Relaxed point defects in AgTaS3 (Cmcm)

Each is one defect in a periodic cell, named by the atoms that it adds and removes. Nearby atoms may have rearranged, and its site needn't be the most stable one. Unless it was free, the lattice is the bulk crystal's, which may come from another functional.

One Ag vacancy (Ag11S36Ta12), relaxed in r2SCAN:
59
Lattice="10.1608 0 0 -5.0804 7.0688 -7.7813 5.0804 7.0688 7.7813" pbc="T T T"
S 5.08 5.573 -5.894
S -1.698 5.598 -5.84
S 1.698 5.598 -5.84
S 0 9.526 -4.438
S 3.382 9.513 -4.436
S 6.779 9.513 -4.436
Ag -1.708 7.069 -3.893
Ag 1.708 7.069 -3.893
Ag 5.08 7.056 -3.949
S 0 4.641 -3.342
S 3.391 4.614 -3.342
S 6.77 4.614 -3.342
S 5.08 8.524 -1.964
Ta 1.672 3.35 -1.944
Ta 5.08 3.36 -1.945
Ta 8.489 3.35 -1.944
S 1.69 8.541 -1.946
S 8.47 8.541 -1.946
Ta 0 10.445 -1.943
Ta 3.385 10.425 -1.942
Ta 6.775 10.425 -1.942
S 1.697 11.694 -0.562
S 8.464 11.694 -0.562
S 0 4.621 -0.542
S 3.388 4.625 -0.549
S 6.773 4.625 -0.549
S 5.08 11.686 -0.549
Ag 3.307 0 0
Ag 6.854 0 0
Ag 1.704 7.069 0
Ag 5.08 7.069 0
Ag 8.456 7.069 0
S 5.08 2.451 0.549
S 3.388 9.513 0.549
S 6.773 9.513 0.549
S 10.161 9.516 0.542
S 1.697 2.444 0.562
S 8.464 2.444 0.562
Ta 3.385 3.712 1.942
Ta 6.775 3.712 1.942
Ta 10.161 3.693 1.943
S 1.69 5.596 1.946
S 8.47 5.596 1.946
Ta 1.672 10.788 1.944
Ta 5.08 10.778 1.945
Ta 8.489 10.788 1.944
S 5.08 5.613 1.964
S 3.391 9.524 3.342
S 6.77 9.524 3.342
S 10.161 9.497 3.342
Ag 5.08 7.081 3.949
Ag 8.453 7.069 3.893
Ag 11.869 7.069 3.893
S 3.382 4.625 4.436
S 6.779 4.625 4.436
S 10.161 4.612 4.438
S 8.463 8.539 5.84
S 11.859 8.539 5.84
S 5.08 8.564 5.894
